Relaxed structures: C2/m Nb2Se(100) on R-3m RbSmS2(10-14)

5 cells of Nb2Se(100) on 4 of RbSmS2(10-14), with [001] along [20-2-1]; the film is strained by −3.3% and −3.4% in the plane and +3.1% along its normal. The learned potential PET-MAD placed the film on the substrate, for up to three pairs of terminations. DFT then relaxed up to 6 Å on each side of the interface, with the rest of the substrate held and the rest of the film rigid, and the same atoms of each slab alone.

The interface (80 Nb, 24 Rb, 48 S, 40 Se and 24 Sm atoms), relaxed in r2SCAN+rVV10:
216
Lattice="0 9.0048 0 -16.5531 0 0 0 0 43.2" pbc="T T F"
S -16.551 2.267 6.594
S -12.413 2.267 6.594
S -8.274 2.267 6.594
S -4.136 2.267 6.594
Rb -14.479 8.538 6.573
Rb -10.341 8.538 6.573
Rb -6.202 8.538 6.573
Rb -2.064 8.538 6.573
Sm -14.485 3.978 7.014
Sm -10.347 3.978 7.014
Sm -6.208 3.978 7.014
Sm -2.07 3.978 7.014
S -16.551 5.889 7.01
S -12.413 5.889 7.01
S -8.275 5.889 7.01
S -4.136 5.889 7.01
S -14.483 4.085 9.641
S -10.345 4.085 9.641
S -6.207 4.085 9.641
S -2.068 4.085 9.641
Rb -12.414 1.409 9.748
Rb -8.275 1.409 9.748
Rb -4.137 1.409 9.748
Rb 0.001 1.409 9.748
Sm -12.416 5.984 9.758
Sm -8.277 5.984 9.758
Sm -4.139 5.984 9.758
Sm -0.001 5.984 9.758
S -14.485 7.82 9.975
S -10.346 7.82 9.975
S -6.208 7.82 9.975
S -2.07 7.82 9.975
S -12.415 5.892 12.526
S -8.277 5.892 12.526
S -4.138 5.892 12.526
S 0 5.892 12.526
Rb -14.484 3.299 12.739
Rb -10.346 3.299 12.739
Rb -6.207 3.299 12.739
Rb -2.069 3.299 12.739
Sm -14.484 7.802 12.739
Sm -10.346 7.802 12.739
Sm -6.207 7.802 12.739
Sm -2.069 7.802 12.739
S -12.415 0.707 12.953
S -8.277 0.707 12.953
S -4.138 0.707 12.953
S 0 0.707 12.953
S -14.484 7.793 15.563
S -10.346 7.793 15.563
S -6.207 7.793 15.563
S -2.069 7.793 15.563
Sm -12.415 0.699 15.777
Sm -8.277 0.699 15.777
Sm -4.138 0.699 15.777
Sm 0 0.699 15.777
Rb -12.415 5.201 15.777
Rb -8.277 5.201 15.777
Rb -4.138 5.201 15.777
Rb 0 5.201 15.777
S -14.484 2.609 15.99
S -10.346 2.609 15.99
S -6.207 2.609 15.99
S -2.069 2.609 15.99
S -16.551 0.637 18.601
S -8.287 0.636 18.601
S -4.142 0.635 18.61
S -12.418 0.687 18.612
Sm -6.257 2.527 18.775
Sm -2.028 2.528 18.775
Sm -14.482 2.59 18.788
Sm -10.357 2.588 18.789
S -4.144 4.482 18.824
Rb -14.44 7.085 18.835
Rb -10.399 7.085 18.832
Rb -6.229 7.099 18.764
Rb -2.057 7.099 18.765
S -8.248 4.519 18.945
S -0.04 4.52 18.949
S -12.419 4.483 18.957
Sm -4.151 4.212 21.483
S -6.221 2.473 21.604
S -2.079 2.473 21.604
S -14.606 2.562 21.552
S -10.236 2.565 21.561
Sm -16.483 4.498 21.746
Sm -8.367 4.505 21.74
Sm -12.425 4.421 21.793
Rb -4.141 8.769 21.928
Rb -16.422 8.924 21.95
Rb -8.422 8.92 21.946
Rb -12.428 8.982 21.975
S -14.418 6.355 22.076
S -10.438 6.358 22.076
S -6.037 5.782 22.735
S -2.266 5.781 22.734
Nb -5.899 3.478 24.209
Nb -2.415 3.477 24.209
Nb -9.224 3.39 24.542
Se -14.051 1.352 24.58
Se -10.822 1.351 24.579
Se -7.487 1.446 24.589
Se -0.831 1.442 24.589
Se -4.158 1.542 24.562
Nb -15.649 3.391 24.554
Nb -14.138 5.631 24.617
Nb -10.731 5.632 24.619
Nb -12.436 3.436 24.689
Nb -4.157 5.591 24.733
Nb -7.458 5.59 24.899
Nb -0.857 5.591 24.901
Se -12.435 7.497 25.356
Se -15.762 7.551 25.381
Se -9.107 7.551 25.381
Se -5.795 7.586 25.425
Se -2.523 7.585 25.425
Nb -5.802 0.924 26.543
Nb -2.516 0.923 26.544
Nb -12.435 0.8 26.606
Nb -15.744 0.859 26.583
Nb -9.127 0.86 26.581
Nb -4.159 3.176 26.797
Nb -14.088 3.13 26.889
Nb -10.782 3.13 26.887
Nb -7.467 3.145 26.863
Nb -0.851 3.144 26.865
Nb -15.732 5.315 27.146
Nb -12.436 5.32 27.122
Nb -9.139 5.315 27.143
Nb -5.813 5.315 27.122
Nb -2.506 5.315 27.123
Nb -14.089 7.57 27.447
Nb -10.782 7.57 27.447
Nb -7.461 7.584 27.488
Nb -4.159 7.594 27.494
Nb -0.857 7.584 27.488
Se -14.1 0.893 28.627
Se -10.77 0.894 28.626
Se -7.457 0.917 28.601
Se -4.159 0.935 28.581
Se -0.862 0.916 28.602
Nb -15.746 2.784 29.384
Nb -12.435 2.784 29.384
Nb -9.125 2.784 29.384
Nb -5.814 2.784 29.384
Nb -2.503 2.784 29.384
Nb -14.092 5.046 29.396
Nb -10.781 5.046 29.396
Nb -7.471 5.046 29.396
Nb -4.16 5.046 29.396
Nb -0.849 5.046 29.396
Se -15.746 7.037 29.546
Se -12.435 7.037 29.546
Se -9.125 7.037 29.546
Se -5.814 7.037 29.546
Se -2.504 7.037 29.546
Se -15.746 1.118 31.667
Se -12.436 1.118 31.667
Se -9.125 1.118 31.667
Se -5.814 1.118 31.667
Se -2.504 1.118 31.667
Nb -14.091 3.108 31.819
Nb -10.78 3.108 31.819
Nb -7.47 3.108 31.819
Nb -4.159 3.108 31.819
Nb -0.849 3.108 31.819
Nb -15.746 5.372 31.833
Nb -12.436 5.372 31.833
Nb -9.125 5.372 31.833
Nb -5.815 5.372 31.833
Nb -2.504 5.372 31.833
Se -14.091 7.234 32.646
Se -10.78 7.234 32.646
Se -7.469 7.234 32.646
Se -4.159 7.234 32.646
Se -0.848 7.234 32.646
Nb -14.092 0.565 33.716
Nb -10.782 0.565 33.716
Nb -7.471 0.565 33.716
Nb -4.161 0.565 33.716
Nb -0.85 0.565 33.716
Nb -15.746 2.845 34.03
Nb -12.436 2.845 34.03
Nb -9.125 2.845 34.03
Nb -5.814 2.845 34.03
Nb -2.504 2.845 34.03
Nb -14.091 5.068 34.344
Nb -10.781 5.068 34.344
Nb -7.47 5.068 34.344
Nb -4.16 5.068 34.344
Nb -0.849 5.068 34.344
Nb -15.746 7.308 34.706
Nb -12.435 7.308 34.706
Nb -9.124 7.308 34.706
Nb -5.814 7.308 34.706
Nb -2.503 7.308 34.706
Se -15.747 0.627 35.848
Se -12.436 0.627 35.848
Se -9.125 0.627 35.848
Se -5.815 0.627 35.848
Se -2.504 0.627 35.848
Nb -14.09 2.567 36.279
Nb -10.779 2.567 36.279
Nb -7.469 2.567 36.279
Nb -4.158 2.567 36.279
Nb -0.847 2.567 36.279
Nb -15.749 4.726 36.636
Nb -12.438 4.726 36.636
Nb -9.128 4.726 36.636
Nb -5.817 4.726 36.636
Nb -2.507 4.726 36.636
Se -14.092 6.749 36.751
Se -10.782 6.749 36.751
Se -7.471 6.749 36.751
Se -4.161 6.749 36.751
Se -0.85 6.749 36.751

The strained slab of C2/m Nb2Se(100) alone (80 Nb and 40 Se atoms), relaxed in r2SCAN+rVV10:
120
Lattice="0 9.0048 0 -16.5531 0 0 0 0 25.6" pbc="T T F"
Se -14.1 1.366 6.671
Se -10.789 1.366 6.671
Se -7.478 1.366 6.671
Se -4.168 1.366 6.671
Se -0.857 1.366 6.671
Nb -15.755 3.385 6.777
Nb -12.444 3.385 6.777
Nb -9.134 3.385 6.777
Nb -5.823 3.385 6.777
Nb -2.512 3.385 6.777
Nb -14.1 5.511 7.083
Nb -10.789 5.511 7.083
Nb -7.478 5.511 7.083
Nb -4.168 5.511 7.083
Nb -0.857 5.512 7.083
Se -15.755 7.481 7.543
Se -12.444 7.481 7.543
Se -9.134 7.481 7.543
Se -5.823 7.481 7.543
Se -2.513 7.481 7.543
Nb -15.755 0.782 8.728
Nb -12.444 0.782 8.728
Nb -9.133 0.782 8.728
Nb -5.823 0.782 8.728
Nb -2.512 0.782 8.728
Nb -14.1 3.059 9.061
Nb -10.789 3.059 9.061
Nb -7.478 3.059 9.061
Nb -4.168 3.059 9.061
Nb -0.857 3.059 9.061
Nb -15.755 5.25 9.335
Nb -12.444 5.25 9.335
Nb -9.134 5.25 9.335
Nb -5.823 5.25 9.335
Nb -2.513 5.25 9.335
Nb -14.1 7.537 9.652
Nb -10.789 7.537 9.652
Nb -7.479 7.537 9.652
Nb -4.168 7.537 9.652
Nb -0.857 7.537 9.652
Se -14.099 0.857 10.776
Se -10.789 0.857 10.776
Se -7.478 0.857 10.776
Se -4.167 0.857 10.776
Se -0.857 0.857 10.776
Nb -15.754 2.732 11.575
Nb -12.444 2.732 11.575
Nb -9.133 2.732 11.575
Nb -5.822 2.732 11.575
Nb -2.512 2.732 11.575
Nb -14.1 4.994 11.587
Nb -10.79 4.994 11.587
Nb -7.479 4.994 11.587
Nb -4.168 4.994 11.587
Nb -0.858 4.994 11.587
Se -15.755 6.985 11.737
Se -12.444 6.985 11.737
Se -9.133 6.985 11.737
Se -5.823 6.985 11.737
Se -2.512 6.985 11.737
Se -15.755 1.066 13.857
Se -12.444 1.066 13.857
Se -9.134 1.066 13.857
Se -5.823 1.066 13.857
Se -2.512 1.066 13.857
Nb -14.1 3.056 14.01
Nb -10.789 3.056 14.01
Nb -7.478 3.056 14.01
Nb -4.168 3.056 14.01
Nb -0.857 3.056 14.01
Nb -15.755 5.32 14.024
Nb -12.444 5.32 14.024
Nb -9.134 5.32 14.024
Nb -5.823 5.32 14.024
Nb -2.512 5.32 14.024
Se -14.099 7.182 14.837
Se -10.789 7.182 14.837
Se -7.478 7.182 14.837
Se -4.167 7.182 14.837
Se -0.857 7.182 14.837
Nb -14.101 0.513 15.907
Nb -10.79 0.513 15.907
Nb -7.48 0.513 15.907
Nb -4.169 0.513 15.907
Nb -0.858 0.513 15.907
Nb -15.755 2.793 16.221
Nb -12.444 2.793 16.221
Nb -9.133 2.793 16.221
Nb -5.823 2.793 16.221
Nb -2.512 2.793 16.221
Nb -14.1 5.016 16.535
Nb -10.789 5.016 16.535
Nb -7.479 5.016 16.535
Nb -4.168 5.016 16.535
Nb -0.857 5.016 16.535
Nb -15.754 7.256 16.897
Nb -12.444 7.256 16.897
Nb -9.133 7.256 16.897
Nb -5.822 7.256 16.897
Nb -2.512 7.256 16.897
Se -15.755 0.575 18.039
Se -12.444 0.575 18.039
Se -9.134 0.575 18.039
Se -5.823 0.575 18.039
Se -2.513 0.575 18.039
Nb -14.098 2.515 18.47
Nb -10.788 2.515 18.47
Nb -7.477 2.515 18.47
Nb -4.166 2.515 18.47
Nb -0.856 2.515 18.47
Nb -15.758 4.674 18.827
Nb -12.447 4.674 18.827
Nb -9.136 4.674 18.827
Nb -5.826 4.674 18.827
Nb -2.515 4.674 18.827
Se -14.101 6.697 18.942
Se -10.79 6.697 18.942
Se -7.48 6.697 18.942
Se -4.169 6.697 18.942
Se -0.858 6.697 18.942
